Relaxed surfaces of CoNiFe2 (P4/mmm)

Miller indices refer to the conventional cell with roughly a = 2.9 Å, c = 5.7 Å. A slab's termination, or an adsorbate's site, needn't be the most stable one. Unless it was free, the lattice is the bulk crystal's, which may come from another functional.

A (110) slab (5 Co, 10 Fe and 5 Ni atoms, net moment 43.4 μB), relaxed in r2SCAN with the first 4 atoms held:
20
Lattice="4.0703 0 0 0 5.531 0 0 0 22.2805" pbc="T T F"
Co 0 0 11.14
Fe 2.035 1.378 11.14
Ni 0 2.765 11.14
Fe 2.035 4.153 11.14
Fe 2.035 1.345 7.006
Fe 2.035 4.186 7.006
Co 0 0 7.216
Ni 0 2.765 7.219
Ni 2.035 2.765 9.018
Co 2.035 0 9.104
Fe 0 1.371 9.115
Fe 0 4.16 9.115
Co 2.035 0 13.176
Fe 0 1.371 13.165
Fe 0 4.16 13.165
Ni 2.035 2.765 13.263
Co 0 0 15.064
Ni 0 2.765 15.061
Fe 2.035 1.345 15.274
Fe 2.035 4.186 15.274

A (102) slab (6 Co, 12 Fe and 6 Ni atoms, net moment 52.1 μB), relaxed in r2SCAN:
24
Lattice="2.8781 0 0 0 7.9828 0 0 0 24.1168" pbc="T T F"
Fe 1.439 7.848 6.947
Fe 1.439 3.859 7.056
Co 0 5.866 7.142
Ni 0 1.85 7.243
Fe 1.439 5.837 8.986
Ni 0 7.866 9.003
Fe 1.439 1.896 9.132
Co 0 3.86 9.096
Ni 0 5.889 10.927
Fe 1.439 7.808 11.023
Co 0 1.796 11.108
Fe 1.439 3.84 11.15
Fe 1.439 5.581 12.967
Co 0 7.626 13.009
Fe 1.439 1.613 13.094
Ni 0 3.533 13.19
Co 0 5.561 15.02
Fe 1.439 7.525 14.984
Ni 0 1.555 15.114
Fe 1.439 3.584 15.131
Ni 0 7.571 16.874
Co 0 3.555 16.975
Fe 1.439 5.563 17.06
Fe 1.439 1.573 17.17

A (101) slab (10 Co, 20 Fe and 10 Ni atoms, net moment 87.2 μB), relaxed in r2SCAN with the first 14 atoms held:
40
Lattice="2.8781 0 0 0 12.47 0 0 0 26.9056" pbc="T T F"
Fe 1.439 5.465 11.536
Fe 1.439 11.7 11.536
Co 0 3.578 12.176
Co 0 9.813 12.176
Fe 1.439 1.691 12.817
Fe 1.439 7.926 12.817
Ni 0 6.031 13.453
Ni 0 12.266 13.453
Fe 1.439 4.136 14.089
Fe 1.439 10.371 14.089
Co 0 2.249 14.729
Co 0 8.484 14.729
Fe 1.439 0.362 15.37
Fe 1.439 6.597 15.37
Co 0 12.405 7.25
Fe 1.439 10.55 7.703
Fe 1.439 4.404 7.817
Ni 0 2.478 8.424
Ni 0 8.682 8.465
Fe 1.439 6.715 8.814
Fe 1.439 0.546 8.947
Co 0 4.91 9.654
Co 0 11.127 9.656
Fe 1.439 3.006 10.262
Fe 1.439 9.235 10.262
Ni 0 1.117 10.9
Ni 0 7.335 10.851
Ni 0 10.945 16.005
Ni 0 4.727 16.054
Fe 1.439 2.828 16.643
Fe 1.439 9.056 16.644
Co 0 0.935 17.249
Co 0 7.153 17.252
Fe 1.439 11.517 17.959
Fe 1.439 5.348 18.092
Ni 0 3.38 18.441
Ni 0 9.585 18.482
Fe 1.439 7.659 19.088
Fe 1.439 1.512 19.202
Co 0 12.128 19.655
